Relaxed structures: amorphous SiO2/HfO2 with an oxide layer of 75% Pa and 25% Li

Each slab has the added oxide between SiO2 below and HfO2 above. Learned potentials melted, quenched and relaxed it. DFT then relaxed only its middle, for up to 12 steps.

A slab (Hf24Li2O112Pa6Si24), relaxed in r2SCAN:
168
Lattice="10.5 0 0 0 10.5 0 0 0 29" pbc="T T F"
O 10.183 8.895 5.03
O 0.717 1.18 5.253
O 9.416 6.224 5.301
O 10.373 3.712 5.379
O 4.187 0.811 5.748
O 7.665 4.291 5.65
Si 0.645 10.102 5.725
O 5.076 3.48 5.793
Si 9.2 7.764 5.796
O 7.568 8.087 5.85
O 2.51 2.918 5.93
O 2.205 9.547 5.881
Si 9.216 4.729 5.955
Si 0.905 2.618 6.056
O 4.89 8.663 6.203
Si 3.995 2.358 6.322
Si 6.223 4.49 6.398
O 5.842 6.102 6.36
Si 3.746 9.859 6.421
Si 6.169 7.696 6.659
O 10.27 10.38 7.058
O 9.73 7.758 7.331
O 9.373 4.705 7.585
O 0.59 2.769 7.676
O 4.166 2.169 7.942
O 6.368 3.982 7.926
O 3.679 10.112 8.041
Si 9.988 9.17 8.072
O 6.127 0.39 8.223
O 6.428 7.874 8.282
Si 10.389 3.931 8.597
Si 4.596 0.791 8.704
O 0.977 9.071 8.692
O 8.571 9.499 8.749
Li 1.308 0.698 8.792
O 1.243 4.709 8.999
Si 7.526 0.252 9.131
O 8.573 1.478 9.124
O 2.39 6.914 9.112
O 3.965 4.681 9.24
Si 5.571 4.315 9.334
Si 2.537 5.379 9.699
Si 6.482 7.244 9.805
O 6.299 5.645 9.878
Si 1.563 8.07 9.883
O 9.693 3.499 9.974
O 4.353 0.976 10.263
O 0.508 1.171 10.321
Si 9.611 1.915 10.335
O 5.916 3.032 10.293
O 7.927 7.52 10.493
O 5.223 7.94 10.534
O 6.845 0.42 10.617
O 0.157 7.624 10.626
O 2.66 8.757 10.872
Si 5.706 1.562 10.989
O 2.368 5.492 11.288
Si 9.218 7.886 11.413
Si 4.13 8.447 11.62
O 9.079 9.471 11.733
O 8.967 1.686 11.845
Li 1.517 1.294 11.969
O 4.707 9.753 12.33
O 2.807 2.549 12.5
O 5.682 1.742 12.57
Si 9.081 0.259 12.71
O 9.24 6.997 12.749
O 3.874 7.357 12.792
O 8.473 4.579 13.118
Pa 1.977 6.474 13.224
O 1.023 8.386 13.283
O 0.044 0.297 13.469
O 5.641 4.17 13.593
O 7.781 0.38 13.668
Pa 7.39 2.992 13.873
O 0.795 4.981 13.913
Si 8.495 6.056 13.865
Hf 5.487 0.02 13.966
Pa 3.776 3.023 14.078
O 6.982 6.577 14.153
Si 0.429 9.405 14.383
O 3.321 5.202 14.477
O 3.742 0.698 14.708
O 9.508 9.043 15.034
O 5.976 1.868 15.057
O 6.306 9.203 15.092
O 9.234 5.968 15.314
Pa 5.399 5.905 15.448
O 2.08 2.713 15.455
O 7.379 4.181 15.513
O 1.586 9.644 15.484
O 1.603 6.895 15.64
O 8.665 1.429 15.894
Hf 7.965 9.978 15.919
Pa 1.174 4.848 16.062
O 4.867 3.992 16.201
O 4.218 7.386 16.202
Hf 2.451 0.824 16.295
O 9.93 3.501 16.591
Si 9.715 1.967 17
Hf 8.454 5.108 17.017
Hf 5.752 2.34 17.127
Hf 2.519 8.091 17.141
O 6.386 0.375 17.178
O 0.501 0.97 17.196
O 6.762 6.131 17.395
O 3.904 1.696 17.475
O 2.514 4.601 17.469
O 10.208 5.762 17.796
O 8.548 9.649 17.767
O 2.854 9.987 17.794
O 7.386 3.515 17.917
O 9.278 1.872 18.577
O 2.681 6.915 18.604
O 0.469 8.547 18.641
O 5.908 8.316 19.013
Hf 6.551 10.141 19.029
Hf 10.102 10.323 18.992
O 6.121 1.896 19.171
Hf 3.032 4.99 19.399
Hf 3.154 1.065 19.485
O 3.024 2.997 19.508
Hf 6.625 6.618 19.477
Hf 10.418 6.833 19.471
O 8.511 7.279 19.547
Pa 7.751 2.793 19.913
O 1.323 0.322 20.008
O 8.152 4.808 20.037
O 4.991 5.357 19.983
O 4.798 0.045 20.077
O 8.285 0.132 20.092
O 1.208 5.327 20.141
O 3.107 1.424 21.721
O 6.607 1.421 21.722
O 10.113 1.426 21.723
O 3.106 6.673 21.72
O 6.61 6.67 21.717
O 10.118 6.675 21.721
O 3.104 4.146 21.918
O 6.606 4.143 21.914
O 10.107 4.146 21.914
O 3.108 9.396 21.921
O 6.607 9.393 21.915
O 10.11 9.396 21.92
Hf 1.358 0.011 22.207
Hf 4.857 0.01 22.206
Hf 8.357 0.008 22.207
Hf 1.356 5.263 22.204
Hf 4.855 5.258 22.2
Hf 8.356 5.258 22.202
Hf 3.103 2.673 23.306
Hf 6.604 2.672 23.306
Hf 10.107 2.675 23.307
Hf 3.108 7.922 23.306
Hf 6.607 7.92 23.304
Hf 10.11 7.924 23.308
O 1.357 1.381 23.68
O 4.855 1.377 23.679
O 8.353 1.377 23.678
O 1.353 3.824 23.733
O 4.856 3.818 23.728
O 8.355 3.819 23.729
O 1.357 6.63 23.68
O 4.858 6.625 23.673
O 8.358 6.627 23.673
O 1.359 9.072 23.736
O 4.859 9.066 23.731
O 8.356 9.068 23.732

A slab (Hf24Li2O112Pa6Si24), relaxed in r2SCAN:
168
Lattice="10.5 0 0 0 10.5 0 0 0 29" pbc="T T F"
O 1.71 0.561 5.071
O 2.025 3.406 5.199
O 8.828 3.955 5.51
O 2.77 6.049 5.461
O 9.518 6.581 5.451
O 10.242 9.147 5.545
O 4.935 7.755 5.574
O 2.35 8.626 5.579
Si 1.447 2 5.792
O 10.325 1.927 5.915
Si 1.227 9.735 5.914
O 7.623 1.511 6.02
Si 3.375 7.465 6.029
O 7.717 8.217 6.125
Si 2.111 4.739 6.175
Si 9.323 7.994 6.233
Si 8.882 2.516 6.287
Si 9.522 5.212 6.293
Si 6.15 8.318 6.545
O 5.924 9.937 6.638
O 0.576 4.932 6.673
Si 6.875 0.625 7.186
O 2.175 1.933 7.249
O 3.033 4.495 7.47
O 1.116 10.161 7.504
O 8.635 5.38 7.661
O 3.365 7.484 7.655
O 9.944 7.774 7.739
O 8.842 2.826 7.885
O 5.944 7.46 7.925
O 8.086 10.448 8.031
O 5.98 1.523 8.178
Si 1.67 0.915 8.402
Si 8.258 4.146 8.636
Si 4.543 7.228 8.744
O 6.67 3.954 8.86
Si 3.407 4.428 9.023
O 2.822 0.246 9.307
Si 5.808 2.667 9.315
O 4.272 3.102 9.281
Si 10.276 7.968 9.28
O 0.787 1.831 9.424
O 4.274 5.755 9.374
Si 8.167 10.168 9.658
O 2.08 4.2 9.935
O 4.49 8.277 9.946
O 9.441 9.169 9.883
O 9.028 4.342 10.007
O 0.708 7.096 10.109
O 6.833 9.403 10.151
O 8.407 0.966 10.564
Si 1.446 2.83 10.57
O 6.218 2.26 10.799
Si 3.095 0.448 10.897
Si 5.43 9.169 10.92
O 4.645 0.069 11.152
O 2.619 1.961 11.281
Si 9.342 4.011 11.546
O 0.322 3.338 11.603
Si 7.441 1.672 11.73
Li 1.238 6.214 11.752
O 2.215 9.916 11.775
O 8.28 3.013 12.219
O 9.304 5.476 12.244
O 5.636 8.325 12.277
O 7.005 0.783 12.929
O 2.26 5.624 13.365
Si 2.364 9.838 13.397
Si 9.051 5.802 13.833
Si 5.05 8.231 13.787
O 3.547 8.802 13.8
O 2.936 0.749 13.961
O 0.942 9.4 13.972
O 9.609 7.271 14.152
O 7.495 5.74 14.324
O 9.89 4.591 14.518
O 4.856 6.745 14.451
Li 7.372 10.473 14.547
O 6.197 8.775 14.816
O 3.952 3.355 15.001
O 0.814 1.973 15.145
Pa 2.982 5.525 15.124
O 7.898 1.979 15.408
Pa 6.163 3.037 15.727
Pa 0.068 8.47 15.674
Pa 2.886 1.626 15.834
O 1.644 7.163 15.809
Pa 9.833 3.032 15.887
O 5.028 1.277 16.044
Pa 6.75 6.93 16.003
O 8.886 9.739 16.14
O 1.607 4.328 16.309
O 5.307 5.093 16.377
O 1.765 10.326 16.419
O 8.163 4.222 16.566
O 8.597 6.969 16.718
O 6.317 8.421 17.761
O 6.179 3.086 17.852
O 10.311 3.639 18.039
O 0.023 8.875 18.022
O 10.237 1.011 18.055
O 3.353 3.515 18.081
O 3.318 6.059 18.12
Hf 8.711 10.136 18.128
O 6.877 0.547 18.236
O 3.37 0.898 18.163
O 3.367 8.865 18.168
O 6.794 5.875 18.315
O 10.484 6.12 18.257
Hf 1.626 4.787 18.391
Hf 8.727 5.071 18.352
Hf 4.982 4.769 18.493
Hf 5.069 9.992 18.476
Hf 1.695 10.07 18.452
O 8.498 8.644 19.521
Hf 6.778 2.124 19.631
O 8.394 3.431 19.591
Hf 6.788 7.465 19.646
Hf 3.334 2.261 19.703
Hf 10.232 2.26 19.662
Hf 3.317 7.457 19.672
Hf 10.367 7.541 19.675
O 1.539 3.376 19.857
O 5.076 3.394 20.034
O 1.597 8.628 19.957
O 5.136 8.681 19.998
O 5.055 0.84 20.092
O 1.537 0.876 20.073
O 8.609 0.912 20.105
O 1.645 6.109 20.125
O 5.026 6.136 20.107
O 8.612 6.197 20.121
O 3.318 2.025 21.787
O 6.818 2.032 21.792
O 10.312 2.029 21.781
O 3.327 7.274 21.782
O 6.833 7.28 21.786
O 10.317 7.275 21.777
O 3.323 4.746 21.983
O 10.322 4.747 21.979
O 6.822 4.753 21.989
O 3.325 9.998 21.974
O 6.823 10.002 21.981
O 10.32 10.001 21.971
Hf 1.571 0.614 22.26
Hf 5.073 0.617 22.273
Hf 8.571 0.621 22.266
Hf 1.572 5.86 22.264
Hf 5.073 5.865 22.271
Hf 8.575 5.868 22.268
Hf 3.319 3.275 23.374
Hf 6.82 3.282 23.379
Hf 10.318 3.276 23.37
Hf 3.324 8.527 23.365
Hf 6.828 8.53 23.371
Hf 10.323 8.529 23.361
O 1.563 1.98 23.735
O 5.066 1.983 23.748
O 8.571 1.987 23.744
O 1.573 7.232 23.73
O 5.078 7.233 23.741
O 8.583 7.236 23.743
O 1.57 4.423 23.798
O 5.067 4.426 23.803
O 8.572 4.431 23.799
O 1.574 9.674 23.785
O 5.073 9.674 23.795
O 8.576 9.68 23.793

A slab (Hf24Li2O112Pa6Si24), relaxed in r2SCAN:
168
Lattice="10.5 0 0 0 10.5 0 0 0 29" pbc="T T F"
O 8.546 9.016 5.062
O 9.991 1.163 5.259
O 8.214 6.169 5.292
O 1.482 3.083 5.688
O 9.409 3.753 5.705
Si 7.879 7.685 5.826
Si 9.007 10.452 5.814
O 6.736 4.058 5.888
O 7.59 0.715 6.031
Si 10.462 2.546 6.048
O 2.165 5.665 5.971
O 6.249 7.796 5.981
Si 8.198 4.75 6.135
O 4.088 3.887 6.308
O 3.49 7.952 6.275
Si 2.477 4.132 6.456
O 5.176 10.099 6.497
Si 4.969 8.501 6.719
Si 5.566 3.624 6.936
Si 2.273 7.023 6.869
O 0.841 7.789 6.918
Si 6.334 0.602 7.049
O 9.816 9.944 7.139
O 5.664 2.043 7.249
O 8.616 7.689 7.263
O 10.492 2.224 7.631
Si 10.016 8.405 7.64
O 8.33 4.993 7.752
O 2.137 4.033 8.041
O 5.89 4.426 8.335
O 4.992 8.235 8.308
O 6.987 0.029 8.414
O 2.608 6.528 8.394
Si 7.31 4.896 9.016
Si 2.012 5.19 9.145
O 1.293 0.795 9.243
Si 10.418 1.652 9.157
O 10.474 8.336 9.184
O 2.922 9.239 9.412
O 9.078 0.862 9.639
Si 4.327 8.492 9.737
Si 7.638 0.137 9.849
O 0.521 5.191 9.812
O 7.529 6.353 9.818
O 7.65 3.665 10.028
Si 2.179 10.416 10.242
O 0.088 2.761 10.311
O 7.851 9.098 10.295
O 2.992 4.959 10.434
O 6.473 0.993 10.639
O 4.241 7.14 10.584
Si 0.434 8.168 10.74
O 3.423 0.885 10.843
O 5.1 9.433 10.793
Si 7.991 7.567 10.861
Si 0.107 4.183 11.074
O 1.647 7.151 11.162
O 1.089 9.624 11.197
Si 5.035 0.472 11.265
Si 3.054 6.369 11.328
O 9.57 7.554 11.374
Li 2.899 3.085 11.522
Si 7.753 3.775 11.676
O 9.207 4.531 11.803
O 6.487 4.705 12.069
O 1.234 4.085 12.233
O 7.06 7.5 12.175
O 7.681 2.497 12.666
O 5.154 0.89 12.792
O 3.447 6.064 12.85
O 3.769 3.491 13.167
Hf 5.168 4.942 13.462
O 4.779 8.878 14.087
O 7.656 10.244 14.088
Pa 2.183 4.42 14.244
Pa 6.798 8.216 14.154
Pa 6.479 1.626 14.326
O 2.67 0.085 14.407
O 0.06 0.562 14.643
O 8.897 7.831 14.558
O 5.963 6.349 14.688
O 6.07 3.679 14.824
O 1.774 2.536 15.132
O 0.587 5.433 15.098
Si 3.963 9.854 15.101
Si 1.543 0.944 15.194
O 3.892 4.99 15.44
O 5.025 0.524 15.535
Pa 9.153 10.072 15.843
O 7.725 1.427 16.129
O 7.842 5.379 16.247
Pa 9.576 6.523 16.197
O 3.333 8.89 16.283
O 7.418 8.77 16.36
Hf 5.84 5.086 16.468
O 0.071 8.58 16.557
O 1.538 0.562 16.782
O 6.039 3.524 17.781
O 5.827 6.75 17.837
O 0.43 6.11 17.856
O 8.964 0.049 17.977
O 3.373 3.506 18.147
Pa 2.167 8.849 18.054
O 3.624 0.059 18.223
Hf 7.387 1.776 18.213
O 8.6 3.348 18.238
O 8.601 7.03 18.157
O 3.026 6.78 18.265
Hf 2.31 1.698 18.381
Hf 7.101 8.409 18.391
O 6.433 10.343 18.386
O 0.89 3.155 18.59
Hf 1.972 4.99 18.674
Li 7.368 4.932 18.832
O 1.105 0.418 19.318
O 0.51 8.457 19.443
Hf 4.799 3.463 19.667
Hf 4.61 6.784 19.658
Hf 9.876 6.766 19.711
Hf 4.891 10.436 19.743
O 5.969 1.805 19.777
Hf 9.782 3.497 19.762
Hf 9.835 10.241 19.763
O 5.78 5.163 19.925
O 5.748 8.468 19.886
O 3.268 8.708 20.044
O 8.792 1.586 20.125
O 8.501 8.625 20.131
O 3.39 1.722 20.166
O 3.283 5.101 20.215
O 0.626 5.172 20.152
O 8.601 5.152 20.212
O 4.477 3.384 21.837
O 9.727 3.385 21.844
O 4.479 6.882 21.835
O 9.73 6.881 21.842
O 4.478 10.38 21.835
O 9.73 10.382 21.844
O 1.949 3.386 22.032
O 7.202 3.388 22.035
O 1.952 6.886 22.034
O 7.203 6.888 22.037
O 1.951 10.387 22.035
O 7.203 10.389 22.034
Hf 3.065 1.638 22.319
Hf 8.317 1.638 22.326
Hf 3.066 5.136 22.32
Hf 8.317 5.137 22.328
Hf 3.067 8.636 22.32
Hf 8.318 8.638 22.328
Hf 0.482 3.386 23.426
Hf 5.73 3.386 23.421
Hf 0.482 6.886 23.426
Hf 5.73 6.886 23.422
Hf 0.482 10.386 23.427
Hf 5.73 10.386 23.42
O 1.628 1.637 23.848
O 4.435 1.635 23.79
O 6.876 1.637 23.848
O 9.687 1.638 23.799
O 1.63 5.135 23.846
O 4.437 5.138 23.791
O 6.877 5.136 23.849
O 9.688 5.138 23.802
O 1.629 8.638 23.847
O 4.437 8.634 23.793
O 6.877 8.639 23.848
O 9.688 8.634 23.801

A slab (Hf24Li2O112Pa6Si24), relaxed in r2SCAN:
168
Lattice="10.5 0 0 0 10.5 0 0 0 29" pbc="T T F"
O 1.194 2.421 5.029
O 9.444 0.815 5.388
O 1.853 4.984 5.411
O 3.773 2.955 5.454
O 1.628 7.661 5.506
Si 2.246 3.444 5.746
O 3.962 6.274 5.732
O 5.391 8.342 5.662
O 7.312 9.922 5.687
O 5.031 0.62 5.803
O 1.341 10.381 5.807
Si 0.433 1.247 5.85
O 9.752 8.802 5.977
Si 2.404 6.354 6.101
O 6.418 5.698 6.233
Si 0.856 8.887 6.245
Si 8.786 10.09 6.24
Si 5.823 9.786 6.276
Si 4.861 2.137 6.361
O 6.269 3.005 6.373
Si 5.295 6.881 6.376
Si 6.443 4.4 7.226
O 2.088 3.343 7.345
O 0.125 1.775 7.354
O 2.34 6.485 7.73
O 1.108 8.76 7.842
O 4.353 1.982 7.912
O 5.719 9.681 7.905
O 8.699 10.322 7.855
O 5.27 7.155 7.978
O 5.158 4.375 8.221
Si 0.986 2.712 8.334
O 7.704 4.504 8.257
Si 1.553 7.498 8.744
Si 5.941 8.342 8.834
O 0.121 3.906 8.981
Si 4.698 3.039 9.053
O 7.535 8.329 9.149
O 0.285 6.649 9.251
Si 8.358 9.746 9.327
O 1.732 1.908 9.538
Si 7.771 4.329 9.886
O 2.616 7.911 9.876
O 5.705 2.176 9.966
Si 0.077 5.214 10.045
O 7.471 0.268 10.226
O 3.815 3.811 10.164
O 5.202 8.417 10.246
O 9.69 9.46 10.187
O 8.102 2.83 10.388
O 8.922 5.313 10.447
O 6.361 4.848 10.63
Si 6.999 1.7 10.812
Si 3.886 7.691 10.826
Si 1.754 1.49 11.097
Si 4.787 4.702 11.121
O 4.206 6.178 11.221
O 2.761 0.223 11.315
O 0.992 5.126 11.298
O 0.261 0.995 11.535
Si 10.212 9.962 11.635
Li 7.795 6.169 11.875
O 0.957 9.009 12.035
O 2.313 2.591 12.12
O 3.586 8.427 12.223
O 6.657 1.724 12.391
Si 2.43 9.548 12.399
O 4.615 3.977 12.598
O 9.106 9.86 12.783
Li 1.3 5.924 12.891
O 7.238 4.637 13.205
Si 3.261 3.175 13.269
O 8.609 7.265 13.361
O 6.798 9.182 13.711
Si 8.381 8.819 13.816
O 2.713 10.003 13.918
Hf 6.287 2.996 13.973
O 4.147 2.088 14.107
O 2.443 4.152 14.206
O 1.497 7.496 14.239
O 0.161 5.172 14.272
Pa 5.062 10.109 14.403
Pa 8.623 5.364 14.678
O 4.554 8.238 15.123
O 6.123 1.245 15.235
O 7.856 3.291 15.287
O 8.916 9.144 15.332
O 5.324 3.852 15.706
Pa 2.349 8.361 15.675
O 3.222 6.1 15.802
O 7.185 6.329 15.824
Pa 1.375 4.9 16.022
O 3.957 0.1 16.128
O 1.099 10.193 16.415
Hf 4.438 2.019 16.454
Pa 5.203 5.967 16.518
O 9.567 4.655 16.661
O 2.682 3.088 16.781
Hf 9.67 10.196 16.803
O 1.188 6.84 16.919
O 8.704 1.378 17.353
Pa 7.852 3.27 17.523
O 5.168 7.54 17.827
O 5.867 2.117 17.911
O 2.691 8.605 18.105
O 6.539 4.835 18.159
O 0.77 1.612 18.303
O 3.847 5.122 18.255
O 1.266 4.832 18.418
O 10.235 9.216 18.388
Hf 1.889 10.409 18.474
O 3.462 1.237 18.625
Hf 2.367 3.131 18.848
Hf 2.498 6.683 18.823
O 7.443 8.646 19.02
O 9.131 3.364 19.329
Hf 5.618 8.301 19.684
O 9.163 6.588 19.755
Hf 5.186 1.698 19.859
Hf 5.25 5.046 19.881
Hf 10.291 5.09 19.918
Hf 10.091 1.554 19.976
Hf 9.1 8.626 19.955
O 3.883 3.343 20.095
O 4.016 6.857 20.079
O 5.696 10.303 20.196
O 8.859 0.113 20.295
O 1.249 6.594 20.328
O 1.22 10.496 20.315
O 1.044 3.208 20.41
O 6.411 3.25 20.355
O 6.483 6.621 20.426
O 5.188 1.528 22.005
O 10.438 1.529 22.003
O 5.186 5.031 22.004
O 10.436 5.031 22.002
O 5.186 8.528 22.002
O 10.437 8.531 22.002
O 2.466 1.522 22.2
O 7.715 1.523 22.2
O 2.465 5.021 22.199
O 7.716 5.021 22.201
O 2.465 8.522 22.199
O 7.715 8.522 22.199
Hf 1.353 3.272 22.487
Hf 6.603 3.273 22.489
Hf 1.353 6.772 22.485
Hf 6.603 6.772 22.488
Hf 1.352 10.272 22.488
Hf 6.602 10.271 22.487
Hf 3.938 1.521 23.589
Hf 9.189 1.523 23.589
Hf 3.938 5.021 23.588
Hf 9.189 5.022 23.587
Hf 3.938 8.521 23.587
Hf 9.188 8.522 23.588
O 2.792 3.271 24.014
O 5.233 3.276 23.96
O 8.043 3.272 24.016
O 10.484 3.277 23.958
O 2.793 6.771 24.012
O 5.233 6.777 23.961
O 8.044 6.772 24.013
O 10.484 6.777 23.958
O 2.793 10.271 24.014
O 5.234 10.274 23.96
O 8.043 10.272 24.012
O 10.484 10.277 23.961

A slab (Hf24Li2O112Pa6Si24), relaxed in r2SCAN:
168
Lattice="10.5 0 0 0 10.5 0 0 0 29" pbc="T T F"
O 4.05 3.231 5.178
O 6.595 4.036 5.251
O 1.349 4.02 5.431
O 7.47 6.649 5.441
O 6.12 1.372 5.588
O 5.039 7.69 5.596
O 3.249 5.728 5.661
Si 5.555 2.891 5.763
O 9.084 4.483 5.85
O 6.96 9.418 5.798
Si 2.902 4.169 5.911
Si 7.578 5.099 6.015
Si 6.583 7.89 6.078
O 8.576 0.774 6.27
Si 0.034 3.964 6.415
Si 3.808 7.034 6.425
Si 7.029 0.372 6.524
O 2.605 8.134 6.535
O 0.008 2.388 6.803
O 0.534 10.145 6.767
Si 9.966 0.881 7.08
O 5.448 2.96 7.369
Si 1.488 8.949 7.421
O 2.979 3.756 7.502
O 0.316 5.029 7.607
O 6.995 5.216 7.551
O 6.71 7.757 7.702
O 4.504 6.445 7.799
O 0.514 7.755 7.977
O 6.599 0.377 8.148
Si 4.164 3.02 8.326
Si 6.077 6.374 8.269
O 2.411 9.719 8.507
O 9.461 0.794 8.609
Si 0.559 6.25 8.618
O 3.743 1.508 8.735
Si 7.872 0.934 9.145
O 9.625 6.082 9.415
Si 2.754 0.482 9.473
O 7.347 2.428 9.615
O 4.806 3.483 9.741
O 1.733 6.135 9.728
O 1.41 1.368 9.784
O 6.116 6.43 9.87
O 7.869 0.012 10.46
Si 6.031 2.761 10.555
Si 9.207 6.366 10.925
O 8.168 7.649 10.902
O 5.845 8.971 10.935
O 3.325 10.498 10.922
Si 6.501 7.475 11.055
Si 0.715 1.242 11.228
O 5.754 1.293 11.317
Si 1.616 6.146 11.389
O 0.067 10.25 11.355
Si 6.582 10.347 11.463
O 10.059 2.288 11.585
O 6.164 3.924 11.685
O 8.549 5.089 11.663
O 0.086 6.901 11.65
O 1.58 4.62 11.932
O 2.727 7.015 12.147
O 1.856 1.487 12.412
Si 2.917 0.205 12.511
O 6.203 6.779 12.462
Si 7.478 4.258 12.564
O 7.885 2.69 12.821
Pa 9.448 9.183 12.755
O 7.29 9.986 12.86
O 2.054 9.444 12.982
Si 9.403 2.263 13.079
O 8.443 7.639 13.388
Li 4.984 2.252 13.508
O 4.082 0.515 13.587
O 9.522 0.793 13.783
O 3.971 3.989 13.948
O 10.056 3.435 13.983
Pa 1.785 4.076 14.051
O 7.362 4.868 14.064
O 1.257 6.067 14.108
Pa 2.518 7.771 14.231
O 4.744 7.654 14.469
O 0.184 8.372 14.474
Pa 6.654 7.124 14.557
O 5.183 2.086 15.515
O 8.788 6.489 15.525
O 2.427 2.733 15.595
O 2.901 9.277 15.617
Hf 4.319 0.217 15.722
Hf 8.877 4.359 15.675
Si 9.714 7.835 15.719
O 8.65 9.101 15.679
O 8.225 2.482 15.786
Hf 9.014 0.716 15.928
O 2.966 5.495 15.888
Pa 4.51 3.965 16.037
O 0.332 4.601 16.089
O 6.092 5.807 16.224
O 5.943 9.778 16.288
O 0.305 1.145 16.367
O 0.221 7.528 16.952
O 3.367 0.834 17.481
Hf 1.6 2.088 17.526
Pa 1.458 5.621 17.639
O 8.338 4.573 17.654
O 8.476 0.222 17.83
O 2.978 3.851 17.851
Li 1.421 8.826 17.945
O 5.553 3.964 18.042
O 2.673 7.297 17.977
O 8 7.532 17.977
Hf 6.866 9.363 18.067
Hf 6.704 5.877 18.265
O 5.543 7.779 18.348
O 0.461 3.531 18.435
O 0.949 0.953 19.021
O 5.676 0.064 19.09
O 0.046 5.891 19.272
O 0.096 9.024 19.325
Hf 3.845 0.421 19.446
Hf 9.311 4.045 19.4
Hf 9.632 0.34 19.516
Hf 4.153 4.074 19.52
Hf 3.979 7.347 19.49
Hf 9.367 7.542 19.47
O 5.331 5.754 19.765
O 8.616 2.221 19.914
O 2.826 5.6 19.922
O 3.27 2.265 19.988
O 8.044 5.686 19.961
O 3.079 9.163 19.953
O 8.085 9.238 19.98
O 4.132 0.458 21.628
O 9.381 0.459 21.622
O 4.13 3.955 21.629
O 9.379 3.956 21.624
O 4.127 7.453 21.623
O 9.377 7.454 21.617
O 1.602 0.458 21.823
O 6.849 0.454 21.819
O 1.6 3.956 21.823
O 6.849 3.953 21.822
O 1.596 7.456 21.812
O 6.847 7.455 21.811
Hf 2.716 2.207 22.113
Hf 7.965 2.205 22.106
Hf 2.713 5.707 22.107
Hf 7.963 5.705 22.101
Hf 2.713 9.205 22.104
Hf 7.963 9.204 22.099
Hf 0.127 0.454 23.21
Hf 5.378 0.452 23.213
Hf 0.124 3.955 23.212
Hf 5.377 3.954 23.214
Hf 0.124 7.455 23.204
Hf 5.376 7.453 23.207
O 1.27 2.206 23.637
O 4.079 2.208 23.593
O 6.522 2.202 23.633
O 9.328 2.207 23.584
O 1.269 5.708 23.631
O 4.078 5.708 23.584
O 6.521 5.706 23.628
O 9.326 5.71 23.58
O 1.271 9.202 23.629
O 4.08 9.203 23.579
O 6.523 9.201 23.629
O 9.328 9.206 23.574
